Relaxed point defects in Cs2CuVS4 (Fddd)

Each is one defect in a periodic cell, named by the atoms that it adds and removes. Nearby atoms may have rearranged, and its site needn't be the most stable one. Unless it was free, the lattice is the bulk crystal's, which may come from another functional.

One S vacancy (Cs12Cu6S23V6, charge +1, atomic moments summing to 0.8 μB), relaxed in r2SCAN+rVV10:
47
Lattice="-8.1504 6.9552 0 -8.1504 -6.9552 0 0 6.9552 12.0992" pbc="T T T"
Cs -3.396 -1.732 1.319
Cs -6.129 5.225 1.308
Cs -8.822 -1.738 1.423
S -6.024 -3.976 1.735
S -11.64 0.475 1.791
S -6.207 0.501 1.764
S -0.779 0.494 1.777
S -8.74 2.99 1.775
S -3.303 3.001 1.784
Cu -15.621 1.748 3.003
V -12.909 1.747 3.004
Cu -10.187 1.739 3.012
V -7.47 1.744 3.012
Cu -4.752 1.741 3.013
V -2.04 1.745 3.02
S -8.739 0.481 4.244
S -11.64 3.001 4.237
S -3.304 0.496 4.262
S -6.206 2.985 4.257
S -0.769 2.991 4.26
S -6.023 7.468 4.257
Cs -8.84 5.202 4.718
Cs -6.103 -1.74 4.762
Cs -3.415 5.224 4.763
Cs -7.438 1.619 7.224
Cs -12.887 1.802 7.271
Cs -10.226 8.759 7.271
S -15.544 3.983 7.845
S -4.714 3.964 7.831
S -7.599 6.571 7.775
S -10.312 -0.511 7.875
S -10.032 3.865 7.929
S -12.939 6.403 7.858
Cu -5.99 5.492 8.774
V -8.9 5.344 8.969
Cu -11.558 5.124 9.148
V -14.265 5.203 9.091
V -3.414 5.186 9.104
Cu -0.693 5.215 9.109
S -15.523 6.488 10.307
S -4.723 6.453 10.315
S -10.302 10.912 10.345
S -13.033 3.937 10.358
S -10.078 6.368 10.422
Cs -12.841 8.62 10.84
Cs -7.505 8.73 10.838
Cs -10.225 1.715 10.878

One Cs vacancy (Cs11Cu6S24V6, charge -1), relaxed in r2SCAN+rVV10:
47
Lattice="-8.1504 6.9552 0 -8.1504 -6.9552 0 0 6.9552 12.0992" pbc="T T T"
Cs -8.784 -1.632 1.184
Cs -6.16 5.117 1.186
Cs -3.394 -1.735 1.293
S -5.996 -3.979 1.789
S -11.648 0.446 1.814
S -6.171 0.528 1.806
S -0.785 0.507 1.785
S -8.769 2.947 1.807
S -3.293 3.035 1.81
Cu -15.613 1.74 3.016
V -12.915 1.7 3.044
V -7.471 1.735 3.038
V -2.017 1.787 3.036
Cu -10.197 1.707 3.072
Cu -4.742 1.782 3.065
S -8.719 0.46 4.284
S -3.267 0.564 4.318
S -11.668 2.92 4.329
S -6.228 3.012 4.287
S -0.73 3.033 4.253
S -6.052 7.403 4.257
Cs -6.04 -1.692 4.738
Cs -8.9 5.176 4.734
Cs -3.395 5.218 4.808
Cs -7.478 1.742 7.318
Cs -13.097 1.706 7.444
Cs -10.005 8.736 7.443
S -15.547 4.155 7.705
S -7.556 6.284 7.71
S -10.149 3.89 7.815
S -4.597 3.897 7.849
S -12.955 6.552 7.82
S -10.353 -0.41 7.85
V -8.837 5.135 9.021
Cu -6.12 5.114 9.044
Cu -11.553 5.221 9.046
V -14.267 5.297 9.018
Cu -0.683 5.325 9.043
V -3.4 5.22 9.094
S -13.059 3.983 10.233
S -10.042 6.456 10.232
S -7.587 3.882 10.284
S -4.727 6.394 10.33
S -15.513 6.555 10.283
S -10.223 11 10.329
Cs -10.281 1.739 10.819
Cs -12.821 8.696 10.822

One Cu vacancy (Cs12Cu5S24V6, charge -1), relaxed in r2SCAN+rVV10:
47
Lattice="-8.1504 6.9552 0 -8.1504 -6.9552 0 0 6.9552 12.0992" pbc="T T T"
Cs -8.785 -1.848 1.329
Cs -3.389 -1.738 1.309
Cs -6.14 5.322 1.325
S -5.945 -4.019 1.78
S -11.575 0.466 1.774
S -6.217 0.484 1.773
S -0.829 0.532 1.778
S -8.717 2.998 1.776
S -3.348 3.006 1.784
V -12.859 1.733 3.022
Cu -10.153 1.74 3.022
V -7.467 1.74 3.021
Cu -4.777 1.735 3.024
V -2.061 1.735 3.024
S -8.717 0.48 4.265
S -3.35 0.462 4.263
S -0.833 2.939 4.272
S -11.581 3.009 4.266
S -6.217 2.991 4.271
S -5.946 7.479 4.257
Cs -6.143 -1.85 4.728
Cs -3.388 5.219 4.743
Cs -8.786 5.325 4.73
Cs -12.892 1.74 7.278
Cs -7.472 1.736 7.315
Cs -10.209 8.685 7.286
S -10.284 -0.485 7.838
S -15.531 3.952 7.846
S -10.092 3.978 7.82
S -4.663 3.969 7.833
S -13.006 6.452 7.823
S -7.57 6.481 7.85
V -14.266 5.211 9.076
Cu -11.552 5.213 9.073
V -8.832 5.212 9.076
Cu -6.119 5.215 9.072
V -3.398 5.216 9.075
Cu -0.685 5.215 9.072
S -13.003 3.975 10.327
S -7.564 3.951 10.303
S -10.095 6.446 10.33
S -15.532 6.474 10.303
S -4.666 6.463 10.314
S -10.283 10.921 10.313
Cs -12.889 8.685 10.849
Cs -7.475 8.691 10.822
Cs -10.204 1.739 10.856

One V vacancy (Cs12Cu6S24V5, charge -3, atomic moments summing to 1.4 μB), loosely relaxed in r2SCAN+rVV10:
47
Lattice="-8.1504 6.9552 0 -8.1504 -6.9552 0 0 6.9552 12.0992" pbc="T T T"
Cs -3.373 -1.75 1.293
Cs -8.763 -1.448 1.442
Cs -6.154 4.963 1.417
S -5.928 0.429 1.645
S -8.957 3.035 1.702
S -6.053 -3.949 1.761
S -11.722 0.482 1.788
S -0.717 0.47 1.757
S -3.187 3.012 1.79
Cu -15.608 1.737 3.017
V -12.956 1.74 3.023
Cu -10.152 1.741 3.032
Cu -4.766 1.738 3.005
V -1.959 1.74 3.019
S -3.203 0.481 4.248
S -11.73 3.005 4.26
S -5.963 3.042 4.33
S -0.715 3.001 4.282
S -6.056 7.424 4.277
S -9.044 0.382 4.404
Cs -6.184 -1.447 4.612
Cs -8.778 4.96 4.634
Cs -3.419 5.203 4.784
Cs -7.488 1.73 7.086
Cs -12.904 1.715 7.273
Cs -10.182 8.708 7.278
S -10.097 3.945 7.849
S -15.516 3.993 7.797
S -7.577 6.44 7.816
S -13.002 6.491 7.843
S -10.289 -0.485 7.856
S -4.676 3.939 7.857
V -14.266 5.218 9.069
Cu -11.555 5.217 9.064
V -8.837 5.213 9.079
Cu -6.13 5.208 9.084
V -3.401 5.201 9.084
Cu -0.679 5.205 9.071
S -13 3.948 10.293
S -15.527 6.437 10.336
S -10.108 6.484 10.299
S -4.669 6.464 10.315
S -10.274 10.892 10.306
S -7.587 3.992 10.355
Cs -10.197 1.716 10.86
Cs -12.923 8.703 10.856
Cs -7.47 8.688 11.025

One V vacancy (Cs12Cu6S24V5, charge -1), relaxed in r2SCAN+rVV10:
47
Lattice="-8.1504 6.9552 0 -8.1504 -6.9552 0 0 6.9552 12.0992" pbc="T T T"
Cs -8.939 -1.987 1.185
Cs -5.986 5.464 1.169
Cs -3.382 -1.747 1.398
S -11.424 0.619 1.708
S -3.506 2.841 1.704
S -5.923 -3.979 1.824
S -0.842 0.493 1.814
S -6.652 0.137 2.329
S -8.282 3.338 2.332
Cu -15.607 1.733 3.019
V -12.748 1.73 3.027
Cu -9.887 1.731 2.994
Cu -5.04 1.74 3.018
V -2.173 1.732 3.016
S -8.267 0.133 3.703
S -6.663 3.334 3.706
S -0.847 2.975 4.219
S -5.929 7.442 4.224
S -3.506 0.628 4.332
S -11.418 2.834 4.342
Cs -3.407 5.194 4.667
Cs -5.983 -1.992 4.877
Cs -8.945 5.469 4.876
Cs -7.476 1.735 6.73
Cs -12.942 1.725 7.346
Cs -10.163 8.711 7.339
S -10.297 -0.497 7.82
S -10.086 3.96 7.84
S -4.665 3.967 7.827
S -13.023 6.489 7.847
S -15.55 3.955 7.855
S -7.552 6.492 7.87
V -14.286 5.22 9.075
Cu -11.559 5.219 9.065
V -8.822 5.217 9.077
Cu -6.109 5.217 9.083
V -3.402 5.211 9.08
Cu -0.702 5.216 9.074
S -7.557 3.945 10.29
S -13.017 3.954 10.295
S -15.555 6.483 10.292
S -10.094 6.474 10.305
S -4.659 6.454 10.342
S -10.288 10.922 10.334
Cs -10.164 1.721 10.792
Cs -12.939 8.702 10.802
Cs -7.477 8.694 11.412

One V vacancy (Cs12Cu6S24V5, charge -2, atomic moments summing to 2 μB), loosely relaxed in r2SCAN+rVV10:
47
Lattice="-8.1504 6.9552 0 -8.1504 -6.9552 0 0 6.9552 12.0992" pbc="T T T"
Cs -3.348 -1.771 1.334
Cs -8.781 -1.512 1.394
Cs -6.145 5.038 1.365
S -5.984 0.432 1.709
S -6.051 -3.942 1.764
S -11.705 0.516 1.77
S -0.728 0.477 1.771
S -3.199 3.012 1.784
S -8.823 2.978 1.867
Cu -15.608 1.742 3.016
Cu -4.759 1.728 2.982
V -12.953 1.751 3.018
V -1.965 1.755 3.024
Cu -10.167 1.725 3.065
S -6.095 2.987 4.187
S -8.961 0.406 4.332
S -3.221 0.517 4.265
S -11.725 3.007 4.264
S -0.714 3.009 4.279
S -6.047 7.426 4.261
Cs -6.149 -1.511 4.651
Cs -8.788 5.04 4.686
Cs -3.434 5.182 4.732
Cs -7.476 1.741 7.098
Cs -12.919 1.728 7.279
Cs -10.165 8.696 7.294
S -10.3 -0.498 7.843
S -4.672 3.946 7.848
S -15.526 3.99 7.8
S -10.095 3.95 7.844
S -7.568 6.445 7.825
S -13.008 6.487 7.841
V -14.272 5.216 9.067
Cu -11.557 5.216 9.062
V -8.835 5.212 9.079
Cu -6.124 5.206 9.087
V -3.403 5.197 9.083
Cu -0.688 5.206 9.069
S -13.005 3.95 10.293
S -7.582 3.984 10.347
S -15.536 6.44 10.329
S -10.107 6.477 10.301
S -4.661 6.451 10.324
S -10.28 10.899 10.314
Cs -12.942 8.694 10.839
Cs -10.189 1.727 10.854
Cs -7.482 8.696 11.033

One V vacancy (Cs12Cu6S24V5, charge -4, atomic moments summing to 0.5 μB), relaxed in r2SCAN+rVV10:
47
Lattice="-8.1504 6.9552 0 -8.1504 -6.9552 0 0 6.9552 12.0992" pbc="T T T"
Cs -3.372 -1.742 1.279
Cs -8.743 -1.413 1.431
Cs -6.164 4.935 1.399
S -5.92 0.436 1.614
S -8.952 3.027 1.68
S -6.05 -3.954 1.759
S -11.721 0.475 1.793
S -0.718 0.476 1.754
S -3.185 3.018 1.793
Cu -15.606 1.737 3.016
V -12.951 1.74 3.022
Cu -10.136 1.747 3.018
Cu -4.79 1.742 2.997
V -1.962 1.742 3.018
S -3.206 0.479 4.24
S -11.729 3.008 4.254
S -5.96 3.036 4.349
S -0.714 2.994 4.286
S -6.052 7.431 4.281
S -9.057 0.395 4.42
Cs -6.212 -1.403 4.628
Cs -8.76 4.933 4.662
Cs -3.416 5.2 4.805
Cs -7.497 1.726 7.141
Cs -12.908 1.74 7.3
Cs -10.169 8.68 7.306
S -10.116 3.93 7.839
S -15.536 3.977 7.783
S -12.99 6.506 7.833
S -7.552 6.453 7.808
S -10.297 -0.492 7.851
S -4.671 3.933 7.862
V -14.267 5.217 9.066
Cu -11.559 5.218 9.061
V -8.838 5.213 9.085
Cu -6.123 5.207 9.092
V -3.401 5.198 9.089
Cu -0.687 5.199 9.067
S -12.987 3.936 10.303
S -15.551 6.448 10.345
S -10.129 6.497 10.313
S -4.658 6.464 10.32
S -10.278 10.886 10.312
S -7.564 3.976 10.372
Cs -10.189 1.746 10.836
Cs -12.935 8.675 10.833
Cs -7.466 8.678 10.955

One interstitial S atom (Cs12Cu6S25V6, charge -2), relaxed in r2SCAN+rVV10:
49
Lattice="-8.1504 6.9552 0 -8.1504 -6.9552 0 0 6.9552 12.0992" pbc="T T T"
S -11.542 -1.82 0.081
Cs -3.389 -1.738 1.284
Cs -8.66 -1.814 1.395
Cs -6.28 5.299 1.384
S -6.001 -3.98 1.79
S -6.2 0.498 1.825
S -0.786 0.502 1.788
S -8.731 2.978 1.826
S -11.593 0.567 1.895
S -3.344 2.923 1.932
Cu -15.615 1.737 3.057
V -7.466 1.736 3.079
V -2.059 1.683 3.11
V -12.874 1.79 3.097
Cu -4.776 1.662 3.166
Cu -10.163 1.813 3.15
S -3.299 0.375 4.35
S -8.729 0.501 4.336
S -6.214 2.971 4.346
S -0.774 2.96 4.34
S -11.638 3.086 4.347
S -6.002 7.457 4.319
Cs -6.162 -1.775 4.745
Cs -3.387 5.214 4.713
Cs -8.769 5.253 4.745
Cs -12.922 1.752 7.315
Cs -10.183 8.691 7.32
Cs -7.485 1.738 7.413
S -15.612 3.955 7.723
S -10.061 3.952 7.677
S -13.043 6.5 7.681
S -7.489 6.493 7.735
S -10.307 -0.473 7.825
S -4.639 3.964 7.82
Cu -11.552 5.225 8.811
V -14.296 5.223 8.941
V -8.808 5.218 8.944
Cu -6.095 5.228 9.036
Cu -0.706 5.212 9.04
V -3.398 5.22 9.07
S -13.022 3.96 10.074
S -10.08 6.481 10.085
S -7.553 4.004 10.285
S -15.549 6.439 10.289
S -4.66 6.478 10.312
S -10.288 10.912 10.309
Cs -7.472 8.698 10.771
Cs -10.256 1.936 10.904
Cs -12.851 8.496 10.888

One interstitial S atom (Cs12Cu6S25V6, charge -1, atomic moments summing to 0.9 μB), loosely relaxed in r2SCAN+rVV10:
49
Lattice="-8.1504 6.9552 0 -8.1504 -6.9552 0 0 6.9552 12.0992" pbc="T T T"
Cs -5.949 5.247 1.204
Cs -3.275 -1.742 1.28
Cs -8.43 -1.793 1.549
S -11.439 0.667 1.733
S -5.899 -3.965 1.827
S -0.671 0.512 1.757
S -6.058 0.648 1.787
S -8.587 3.136 1.888
S -3.146 3.046 1.981
Cu -15.482 1.668 3.041
V -12.75 1.747 3.033
V -1.902 1.692 3.098
V -7.323 1.839 3.083
Cu -10.038 1.854 3.082
Cu -4.617 1.771 3.155
S -5.846 7.309 4.163
S -3.189 0.393 4.279
S -8.595 0.545 4.275
S -0.61 2.838 4.409
S -11.558 2.98 4.358
S -6.066 3.015 4.39
Cs -5.988 -1.732 4.738
Cs -3.172 5.258 4.82
Cs -8.665 5.275 4.856
Cs -13.159 1.662 7.252
Cs -7.597 1.77 7.393
Cs -10.371 8.693 7.355
S -15.781 4.08 7.62
S -10.239 3.892 7.664
S -13.177 6.53 7.744
S -4.805 4.09 7.778
S -10.451 -0.36 7.931
S -7.74 6.592 7.957
Cu -11.762 5.124 8.768
V -14.456 5.204 8.921
V -8.998 5.097 9.027
Cu -0.855 5.234 9.037
Cu -6.261 5.252 9.114
V -3.554 5.259 9.094
S -13.23 3.792 9.953
S -10.408 6.282 10.335
S -15.648 6.37 10.318
S -10.429 10.877 10.252
S -7.659 3.927 10.355
S -4.806 6.427 10.416
Cs -13.082 8.671 10.795
Cs -10.337 1.782 10.871
Cs -7.697 8.632 10.854
S -11.026 5.046 11.879

One interstitial Cs atom (Cs13Cu6S24V6, charge +1), loosely relaxed in r2SCAN+rVV10:
49
Lattice="-8.1504 6.9552 0 -8.1504 -6.9552 0 0 6.9552 12.0992" pbc="T T T"
Cs -5.883 5.266 1.129
Cs -8.545 -1.684 1.177
Cs -3.195 -1.673 1.274
S -5.806 -3.81 1.627
S -0.567 0.529 1.609
S -6.024 0.573 1.605
S -11.374 0.663 1.612
S -3.061 3.033 1.634
S -8.523 3.124 1.691
Cu -15.426 1.846 2.773
Cu -4.537 1.781 2.83
V -12.68 1.885 2.833
V -1.826 1.75 2.877
V -7.259 1.818 2.861
Cu -9.967 1.878 2.926
S -13.979 0.612 3.977
S -3.134 0.519 4.099
S -5.966 2.997 4.115
S -8.706 -4.024 4.171
Cs -10.923 -1.588 4.163
S -8.51 0.619 4.154
S -11.464 3.064 4.181
Cs -8.824 5.219 4.636
Cs -5.962 -1.677 4.659
Cs -5.5 5.374 6.11
Cs -7.62 1.572 7.339
Cs -12.804 1.867 7.256
Cs -10.186 8.624 7.25
S -15.573 3.908 7.672
S -10.098 3.977 7.746
S -2.401 6.095 7.724
S -13.034 6.413 7.775
S -7.583 6.468 8.147
S -4.765 3.456 8.399
V -14.334 5.136 8.96
Cu -11.606 5.149 9.016
Cu -0.768 5.056 8.958
V -8.914 5.101 9.165
V -3.471 4.959 9.261
Cu -6.205 5.001 9.392
S -13.077 3.864 10.192
S -15.632 6.348 10.193
S -7.753 3.737 10.389
S -10.203 6.301 10.398
S -4.695 6.302 10.444
S -10.207 10.836 10.45
Cs -10.315 1.581 10.716
Cs -7.539 8.653 10.771
Cs -12.99 8.382 10.909

One interstitial Cu atom (Cs12Cu7S24V6, charge +1), loosely relaxed in r2SCAN+rVV10:
49
Lattice="-8.1504 6.9552 0 -8.1504 -6.9552 0 0 6.9552 12.0992" pbc="T T T"
Cu -4.605 0.966 0.392
Cs -6.114 5.122 1.239
Cs -9.055 -1.807 1.255
Cs -3.395 -1.983 1.428
S -3.416 2.595 1.416
S -6.342 0.281 1.692
S -6.079 -4.069 1.777
S -8.791 2.882 1.768
S -8.915 7.223 1.795
S -11.715 0.384 1.861
Cu -4.809 1.535 2.943
V -2.109 1.541 2.884
Cu -15.706 1.662 2.993
V -7.515 1.651 2.983
V -12.98 1.669 3.065
Cu -10.236 1.66 3.057
S -0.972 2.959 4.043
S -6.169 2.902 4.129
S -3.341 0.361 4.211
S -8.742 0.459 4.293
S -11.685 2.922 4.282
S -6.12 7.45 4.345
Cs -6.208 -1.863 4.754
Cs -8.805 5.134 4.836
Cs -3.454 5.265 4.944
Cs -7.25 1.777 7.313
Cs -10.174 8.739 7.262
Cs -12.811 1.809 7.364
S -12.87 6.363 7.735
S -10.178 -0.375 7.944
S -15.504 3.972 7.854
S -9.877 3.95 7.905
S -7.448 6.563 7.891
S -4.559 4.167 8.095
V -14.14 5.19 9.037
Cu -11.422 5.173 9.043
V -8.699 5.301 9.132
Cu -0.56 5.297 9.113
V -3.269 5.425 9.283
Cu -5.983 5.477 9.291
S -12.889 3.934 10.283
S -15.316 6.507 10.289
S -10.063 6.528 10.286
S -7.408 4.176 10.464
S -4.519 6.783 10.547
S -10.155 11.126 10.479
Cs -9.747 1.779 10.737
Cs -7.551 8.809 10.741
Cs -12.759 8.743 10.85

S in place of one Cs atom (Cs11Cu6S25V6, charge +1), loosely relaxed in r2SCAN+rVV10:
48
Lattice="-8.1504 6.9552 0 -8.1504 -6.9552 0 0 6.9552 12.0992" pbc="T T T"
S -8.874 2.137 0.936
Cs -6.449 5.1 1.013
Cs -3.298 -1.852 1.241
Cs -8.708 -2.004 1.382
S -14.151 2.825 1.748
S -11.867 0.109 1.758
S -6.025 0.218 1.788
S -3.31 2.974 1.813
S -0.833 0.425 1.938
Cu -10.208 1.336 2.636
V -7.497 1.428 2.701
V -12.89 1.585 2.985
Cu -4.811 1.741 2.981
Cu -15.626 1.702 3.107
V -2.077 1.761 3.116
S -6.545 3.026 3.783
S -8.713 0.296 4.045
S -11.376 2.81 3.964
S -0.758 3.002 4.315
S -3.393 0.644 4.425
S -5.996 7.524 4.422
Cs -5.917 -1.881 4.724
Cs -3.461 5.147 4.806
Cs -8.826 5.437 5.019
Cs -7.453 1.845 7.1
Cs -12.977 1.869 7.51
Cs -10.031 8.936 7.484
S -15.465 4.28 7.735
S -10.312 -0.278 7.806
S -12.85 6.68 7.764
S -4.643 4.096 7.881
S -10.022 4.162 8.047
S -7.56 6.652 8.18
V -14.198 5.476 8.998
Cu -0.626 5.491 8.995
V -3.346 5.382 9.089
Cu -11.508 5.458 9.091
Cu -6.041 5.308 9.203
V -8.721 5.285 9.325
S -7.305 -0.175 10.18
S -12.966 4.214 10.268
S -10.148 11.149 10.277
S -7.439 3.957 10.391
S -4.588 6.56 10.41
S -10.04 6.485 10.749
Cs -12.726 8.829 10.812
Cs -10.16 1.794 10.912
S -8.546 8.009 11.241

S in place of one Cs atom (Cs11Cu6S25V6, charge -1), loosely relaxed in r2SCAN+rVV10:
48
Lattice="-8.1504 6.9552 0 -8.1504 -6.9552 0 0 6.9552 12.0992" pbc="T T T"
Cs -6.114 5.148 1.118
Cs -3.37 -1.7 1.293
Cs -8.584 -1.682 1.354
S -5.933 -4.017 1.736
S -11.575 0.435 1.822
S -0.769 0.534 1.769
S -6.123 0.638 1.768
S -8.751 3.022 1.814
S -3.235 3.108 1.828
Cu -15.576 1.747 2.99
V -12.868 1.683 3.025
V -7.427 1.818 3.021
V -1.981 1.819 3.03
Cu -10.15 1.727 3.061
Cu -4.701 1.855 3.057
S -6.025 7.386 4.216
S -8.822 -3.914 4.252
S -8.645 0.517 4.275
S -3.244 0.611 4.312
S -11.646 2.921 4.319
S -6.186 3.099 4.269
Cs -5.969 -1.639 4.671
Cs -8.895 5.207 4.789
Cs -3.321 5.259 4.821
Cs -7.433 1.816 7.292
Cs -13.148 1.733 7.37
Cs -9.978 8.778 7.388
S -15.631 4.303 7.58
S -7.527 6.296 7.738
S -4.549 3.946 7.848
S -12.93 6.567 7.787
S -10.375 -0.292 7.864
S -10.057 3.963 7.9
Cu -11.706 5.085 8.937
V -14.328 5.344 8.943
Cu -6.07 5.145 9.037
Cu -0.703 5.439 9.013
V -3.386 5.297 9.104
V -8.782 5.234 9.203
S -13.23 3.88 10.097
S -7.344 -0.325 10.244
S -7.49 3.894 10.29
S -4.72 6.445 10.349
S -10.187 11.088 10.322
S -9.05 7.177 10.454
Cs -10.288 1.825 10.839
S -10.535 5.757 10.794
Cs -12.651 8.663 10.786

S in place of one Cu atom (Cs12Cu5S25V6, charge +1), loosely relaxed in r2SCAN+rVV10:
48
Lattice="-8.1504 6.9552 0 -8.1504 -6.9552 0 0 6.9552 12.0992" pbc="T T T"
Cs -6.009 5.148 1.12
Cs -3.302 -1.584 1.247
Cs -8.788 -1.838 1.251
S -5.846 -4.008 1.526
S -11.485 0.529 1.633
S -6.269 0.461 1.745
S -3.368 2.873 1.671
S -8.71 3.059 1.748
S -0.37 1.095 2.321
V -12.789 1.773 2.769
Cu -4.825 1.666 2.955
Cu -10.137 1.792 2.975
V -7.471 1.781 2.991
V -2.232 1.967 3.222
S -5.879 7.195 3.935
S -11.676 2.982 4.16
S -6.171 3.021 4.197
S -7.605 8.331 4.168
S -3.372 0.493 4.281
S -8.737 0.568 4.261
S -1.259 3.334 4.499
Cs -6.215 -1.799 4.715
Cs -8.889 5.119 4.8
Cs -3.449 5.52 4.968
Cs -12.924 1.725 7.301
Cs -7.392 1.73 7.297
Cs -10.245 8.62 7.432
S -15.576 3.918 7.802
S -10.08 3.898 7.806
S -4.631 3.998 7.823
S -13.005 6.361 7.756
S -7.576 6.44 7.8
S -10.261 -0.44 7.901
V -14.272 5.143 9.023
Cu -11.55 5.145 9.028
V -8.824 5.165 9.042
Cu -6.111 5.222 9.054
V -3.393 5.235 9.098
Cu -0.68 5.191 9.08
S -13.001 3.871 10.236
S -7.539 3.933 10.274
S -15.494 6.421 10.288
S -10.106 6.374 10.304
S -4.68 6.479 10.321
S -10.289 10.934 10.34
Cs -12.859 8.635 10.633
Cs -10.144 1.73 10.715
Cs -7.524 8.658 10.775

S in place of one V atom (Cs12Cu6S25V5, charge +1), relaxed in r2SCAN+rVV10:
48
Lattice="-8.1504 6.9552 0 -8.1504 -6.9552 0 0 6.9552 12.0992" pbc="T T T"
Cs -8.84 -1.72 1.233
Cs -6.096 5.199 1.234
Cs -3.381 -1.743 1.304
S -6.044 -3.944 1.783
S -11.704 0.476 1.759
S -0.723 0.476 1.777
S -6.259 0.634 1.845
S -3.225 2.996 1.761
S -8.676 2.836 1.85
Cu -15.608 1.743 3.025
V -12.962 1.739 3.022
Cu -10.407 1.731 3.028
S -7.465 1.737 3.02
Cu -4.522 1.719 3.007
V -1.958 1.74 3.02
S -8.676 0.632 4.188
S -6.252 2.834 4.188
S -3.22 0.47 4.274
S -11.704 2.997 4.287
S -0.731 3.008 4.266
S -6.046 7.424 4.263
Cs -3.396 5.215 4.749
Cs -6.093 -1.72 4.822
Cs -8.832 5.194 4.821
Cs -12.917 1.73 7.34
Cs -10.179 8.695 7.337
Cs -7.477 1.735 7.448
S -10.287 -0.502 7.824
S -15.531 3.977 7.823
S -10.101 3.962 7.838
S -4.664 3.969 7.819
S -13.003 6.475 7.843
S -7.567 6.454 7.826
V -14.264 5.214 9.075
Cu -11.554 5.216 9.073
V -8.836 5.213 9.075
Cu -6.119 5.208 9.072
V -3.4 5.207 9.078
Cu -0.688 5.211 9.075
S -13 3.959 10.309
S -7.569 3.971 10.323
S -4.668 6.445 10.334
S -15.534 6.451 10.325
S -10.1 6.469 10.308
S -10.281 10.921 10.33
Cs -7.473 8.69 10.689
Cs -10.186 1.73 10.797
Cs -12.919 8.696 10.8

S in place of one V atom (Cs12Cu6S25V5, charge -1), loosely relaxed in r2SCAN+rVV10:
48
Lattice="-8.1504 6.9552 0 -8.1504 -6.9552 0 0 6.9552 12.0992" pbc="T T T"
Cs -8.916 -1.995 1.191
Cs -3.433 -1.758 1.307
Cs -6.035 5.073 1.457
S -6.103 -3.948 1.755
S -0.774 0.385 1.76
S -11.705 0.551 1.797
S -8.69 2.948 1.806
S -3.34 2.853 1.776
S -6.097 0.645 1.872
S -8.073 0.999 2.158
V -2.061 1.632 3.011
Cu -15.67 1.698 2.984
V -13 1.786 3.03
Cu -10.404 1.865 3.069
Cu -4.773 1.897 3.317
S -8.709 0.567 4.085
S -0.813 2.944 4.221
S -3.303 0.407 4.28
S -11.774 3.085 4.292
S -6.066 7.48 4.279
S -5.962 3.314 4.527
Cs -8.742 5.095 4.736
Cs -6.177 -1.628 4.779
Cs -3.324 5.296 4.787
Cs -7.35 1.821 7.142
Cs -12.898 1.726 7.317
Cs -10.229 8.692 7.255
S -15.526 3.977 7.839
S -10.073 3.958 7.822
S -7.557 6.473 7.835
S -10.229 -0.445 7.863
S -4.613 4.021 7.868
S -12.986 6.463 7.867
V -14.245 5.198 9.1
Cu -11.529 5.187 9.076
V -8.813 5.207 9.064
Cu -0.653 5.236 9.109
Cu -6.09 5.253 9.093
V -3.366 5.259 9.108
S -12.972 3.929 10.318
S -7.535 3.945 10.278
S -10.08 6.441 10.323
S -10.266 10.945 10.35
S -15.479 6.422 10.384
S -4.647 6.505 10.351
Cs -10.125 1.694 10.796
Cs -12.902 8.69 10.818
Cs -7.483 8.705 10.758

S in place of one V atom (Cs12Cu6S25V5, charge -3), loosely relaxed in r2SCAN+rVV10:
48
Lattice="-8.1504 6.9552 0 -8.1504 -6.9552 0 0 6.9552 12.0992" pbc="T T T"
Cs -3.514 -1.56 1.186
Cs -8.803 -1.776 1.34
S -9.304 3.388 1.354
Cs -6.194 4.818 1.56
S -6.027 -3.971 1.793
S -11.752 0.401 1.762
S -0.685 0.453 1.765
S -3.259 2.874 1.862
S -5.92 0.288 2.025
S -7.761 1.245 2.333
Cu -10.315 1.905 2.744
Cu -15.593 1.724 3.038
V -12.953 1.674 3.03
V -1.939 1.658 3.066
Cu -4.612 1.747 3.361
S -8.781 0.522 4.038
S -3.1 0.356 4.342
S -11.696 2.924 4.265
S -0.71 2.976 4.3
S -6.056 7.382 4.292
S -5.802 3.151 4.634
Cs -8.739 4.824 4.563
Cs -3.282 5.29 4.75
Cs -6.114 -1.657 4.791
Cs -7.42 1.763 7.139
Cs -12.977 1.731 7.28
Cs -10.268 8.753 7.282
S -10.254 -0.373 7.787
S -4.666 4.061 7.812
S -7.655 6.469 7.802
S -10.118 3.916 7.865
S -15.547 3.983 7.854
S -12.999 6.452 7.893
Cu -6.144 5.291 9.044
V -3.416 5.331 9.025
Cu -0.686 5.295 9.044
V -14.279 5.202 9.124
Cu -11.57 5.161 9.12
V -8.854 5.201 9.076
S -4.709 6.61 10.247
S -7.538 3.991 10.307
S -2.177 4.072 10.263
S -10.12 6.431 10.344
S -13.033 3.923 10.359
S -15.517 6.462 10.36
Cs -10.155 1.729 10.871
Cs -12.848 8.738 10.892
Cs -7.581 8.708 11.024

S in place of one V atom (Cs12Cu6S25V5, charge -2, atomic moments summing to 0.7 μB), relaxed in r2SCAN+rVV10:
48
Lattice="-8.1504 6.9552 0 -8.1504 -6.9552 0 0 6.9552 12.0992" pbc="T T T"
Cs -3.44 -1.685 1.24
Cs -8.862 -1.939 1.267
Cs -6.106 4.963 1.53
S -9.044 3.328 1.57
S -6.052 -3.965 1.785
S -0.721 0.441 1.759
S -11.711 0.482 1.752
S -3.302 2.859 1.858
S -5.877 0.33 2.031
S -7.783 1.028 2.147
Cu -10.328 1.943 2.815
Cu -15.616 1.707 3.023
V -12.953 1.716 3.026
V -1.983 1.64 3.057
Cu -4.662 1.811 3.398
S -8.696 0.583 3.943
S -3.155 0.362 4.343
S -11.71 2.976 4.278
S -0.743 2.952 4.283
S -6.04 7.411 4.279
S -5.884 3.2 4.596
Cs -8.727 4.948 4.672
Cs -3.286 5.293 4.74
Cs -6.137 -1.673 4.805
Cs -7.416 1.782 7.148
Cs -12.965 1.734 7.295
Cs -10.27 8.733 7.285
S -10.264 -0.391 7.818
S -4.666 4.067 7.81
S -7.638 6.49 7.827
S -10.121 3.947 7.851
S -15.552 3.983 7.856
S -13.011 6.464 7.896
V -14.283 5.205 9.124
Cu -11.571 5.18 9.116
V -8.854 5.21 9.074
Cu -6.142 5.281 9.054
V -3.421 5.308 9.051
Cu -0.694 5.275 9.066
S -7.55 3.964 10.28
S -4.704 6.561 10.291
S -10.328 10.988 10.277
S -13.025 3.93 10.351
S -15.528 6.445 10.375
S -10.114 6.431 10.353
Cs -10.17 1.719 10.851
Cs -12.903 8.718 10.851
Cs -7.584 8.754 10.916
